Relaxed surfaces of Ca2Au2Cu (C2/c)

Miller indices refer to the conventional cell with roughly a = 10.2 Å, b = 5.7 Å, c = 7.9 Å, beta = 104.0°. A slab's termination, or an adsorbate's site, needn't be the most stable one. Unless it was free, the lattice is the bulk crystal's, which may come from another functional.

A (010) slab with C added as an adsorbate (12 Au, 1 C, 12 Ca and 6 Cu atoms), relaxed in r2SCAN with the first 15 atoms held:
31
Lattice="7.846 0 0 2.5499 9.8523 0 0 0 22.1224" pbc="T T F"
Ca 2.086 3.441 6.34
Ca 4.387 6.411 6.34
Au 4.124 1.249 6.547
Au 2.349 8.604 6.547
Cu 1.961 0 6.668
Au 4.889 3.718 7.532
Au 9.43 6.134 7.532
Ca 7.026 1.506 7.577
Cu 7.159 4.926 7.62
Ca 7.293 8.346 7.577
Au 1.017 3.599 9.099
Au 5.456 6.253 9.099
Ca 3.164 1.443 9.237
Ca 3.309 8.409 9.237
Cu 3.236 4.926 9.266
Cu 5.866 0.018 10.295
Ca 5.987 3.503 10.416
Au 8.096 1.316 10.505
Ca 8.32 6.282 10.455
Au 6.213 8.535 10.544
Ca 4.158 6.433 11.876
Cu 4.376 9.717 11.958
Au 4.187 1.011 12.143
Ca 2.152 3.217 12.135
Au 9.858 8.544 12.057
Au 4.977 3.543 13.048
C 5.893 5.391 13.106
Cu 7.502 4.524 13.202
Au 1.602 6.023 13.169
Ca 6.95 1.339 13.281
Ca 6.912 7.632 13.404

A (010) slab with C added as an adsorbate (12 Au, 1 C, 12 Ca and 6 Cu atoms), relaxed in r2SCAN with the first 15 atoms held:
31
Lattice="7.846 0 0 2.5499 9.8523 0 0 0 22.1224" pbc="T T F"
Ca 2.086 3.441 6.34
Ca 4.387 6.411 6.34
Au 4.124 1.249 6.547
Au 2.349 8.604 6.547
Cu 1.961 0 6.668
Au 4.889 3.718 7.532
Au 9.43 6.134 7.532
Ca 7.026 1.506 7.577
Cu 7.159 4.926 7.62
Ca 7.293 8.346 7.577
Au 1.017 3.599 9.099
Au 5.456 6.253 9.099
Ca 3.164 1.443 9.237
Ca 3.309 8.409 9.237
Cu 3.236 4.926 9.266
Cu 8.507 9.732 10.324
Ca 5.971 3.521 10.41
Ca 8.393 6.316 10.371
Au 8.047 1.356 10.503
Au 6.271 8.477 10.474
Cu 2.286 0.013 11.991
Au 4.501 1.338 12.033
Ca 4.367 6.568 12.052
Ca 1.999 3.201 12.273
C 0.801 0.946 12.581
Au 2.407 8.876 12.588
Cu 7.154 5.069 12.961
Au 9.358 6.282 13.02
Au 4.91 3.92 13.09
Ca 7.392 8.471 13.213
Ca 6.861 1.872 13.801

A (010) slab (12 Au, 12 Ca and 6 Cu atoms), relaxed in r2SCAN with the first 15 atoms held:
30
Lattice="7.846 0 0 2.5499 9.8523 0 0 0 22.1224" pbc="T T F"
Ca 2.086 3.441 6.34
Ca 4.387 6.411 6.34
Au 4.124 1.249 6.547
Au 2.349 8.604 6.547
Cu 1.961 0 6.668
Au 4.889 3.718 7.532
Au 9.43 6.134 7.532
Ca 7.026 1.506 7.577
Cu 7.159 4.926 7.62
Ca 7.293 8.346 7.577
Au 1.017 3.599 9.099
Au 5.456 6.253 9.099
Ca 3.164 1.443 9.237
Ca 3.309 8.409 9.237
Cu 3.236 4.926 9.266
Cu 5.881 0 10.378
Ca 5.957 3.482 10.393
Ca 8.358 6.367 10.393
Au 8.096 1.324 10.523
Au 6.216 8.526 10.528
Cu 4.5 9.846 11.996
Au 4.215 1.206 12.109
Ca 2.09 3.416 12.05
Ca 4.377 6.426 12.054
Au 2.24 8.626 12.103
Cu 7.145 4.928 12.97
Au 4.996 3.669 13.084
Au 9.312 6.162 13.087
Ca 7.025 1.47 13.284
Ca 7.276 8.358 13.294
